Relaxed point defects in AcAl3 (P63/mmc)

Each is one defect in a periodic cell, named by the atoms that it adds and removes. Nearby atoms may have rearranged, and its site needn't be the most stable one. Unless it was free, the lattice is the bulk crystal's, which may come from another functional.

One Ac vacancy (Ac11Al36), relaxed in r2SCAN:
47
Lattice="3.5123 -6.0834 9.1529 -7.0245 0 9.1529 0 0 -27.4588" pbc="T T T"
Al 0.017 -1.585 -21.746
Al -1.353 -0.809 -19.455
Ac -3.512 -2.028 -17.165
Al 0.017 -1.597 -17.174
Al 2.138 -5.27 -17.15
Ac -0.02 -4.068 -14.871
Al -5.659 -0.763 -14.89
Al -1.344 -0.801 -14.89
Al -2.148 -5.276 -12.593
Al 2.148 -5.276 -12.578
Ac -3.512 -2.028 -12.643
Al 0 -1.603 -12.585
Al -3.51 -4.377 -10.254
Ac 0.02 -4.068 -10.3
Al -5.548 -0.855 -10.254
Al -1.479 -0.852 -10.254
Al -2.138 -5.27 -8.021
Al 2.151 -5.297 -8.009
Al -0.017 -1.597 -7.997
Al -3.514 -4.377 -5.764
Al -5.546 -0.852 -5.764
Al -1.477 -0.855 -5.764
Ac 0.021 -4.067 -5.718
Al -2.124 -5.282 -3.432
Al 2.131 -5.306 -3.44
Ac -3.512 -2.028 -3.375
Al -0.017 -1.585 -3.425
Al -3.49 -4.519 -1.128
Ac 0.001 -4.032 -1.147
Al -5.681 -0.801 -1.128
Al -1.366 -0.763 -1.128
Al 2.121 -5.3 1.132
Ac -3.512 -2.028 1.148
Al 0 -1.572 1.144
Al -2.121 -5.3 1.156
Al -3.488 -4.507 3.437
Ac -0.001 -4.032 3.435
Al -5.671 -0.809 3.437
Al -1.377 -0.767 3.437
Al -2.131 -5.306 5.728
Al 2.124 -5.282 5.721
Ac -3.512 -2.028 5.721
Al -3.536 -4.507 8.004
Ac -0.021 -4.067 8.006
Al -5.647 -0.767 8.004
Al -2.151 -5.297 10.297
Al -3.534 -4.519 12.569

One Al vacancy (Ac12Al35), relaxed in r2SCAN:
47
Lattice="3.5123 -6.0834 9.1529 -7.0245 0 9.1529 0 0 -27.4588" pbc="T T T"
Al 0 -1.631 -21.738
Al -1.382 -0.832 -19.459
Al 2.13 -5.328 -17.166
Ac -3.512 -2.07 -17.162
Al -0.014 -1.622 -17.191
Ac 0.008 -4.07 -14.874
Al -5.642 -0.832 -14.865
Al -1.378 -0.82 -14.894
Al -2.114 -5.315 -12.608
Al 2.121 -5.323 -12.578
Ac -3.506 -2.056 -12.592
Al -0.005 -1.601 -12.601
Al -3.508 -4.529 -10.336
Ac 0 -4.08 -10.304
Al -5.65 -0.836 -10.314
Al -1.37 -0.804 -10.297
Al -2.122 -5.316 -8.016
Al 2.122 -5.316 -8.001
Ac -3.573 -2.055 -8.019
Al -3.51 -4.527 -5.73
Ac 0 -4.08 -5.714
Al -5.653 -0.825 -5.737
Al -1.37 -0.81 -5.728
Al -2.121 -5.323 -3.44
Al 2.114 -5.315 -3.409
Ac -3.512 -2.055 -3.432
Al 0.005 -1.601 -3.416
Al -3.515 -4.527 -1.134
Ac -0.008 -4.07 -1.144
Al -5.655 -0.81 -1.136
Al -1.372 -0.825 -1.128
Al -2.13 -5.328 1.148
Al 2.104 -5.337 1.141
Ac -3.452 -2.055 1.154
Al 0.014 -1.622 1.174
Ac -0.01 -4.079 3.433
Al -5.655 -0.804 3.432
Al -1.374 -0.836 3.449
Al -3.516 -4.529 3.471
Al 2.14 -5.317 5.691
Ac -3.518 -2.056 5.727
Al -2.14 -5.317 5.75
Al -3.513 -4.515 8.048
Ac 0.01 -4.079 8.008
Al -5.646 -0.82 8.029
Al -2.104 -5.337 10.3
Al -3.512 -4.515 12.546
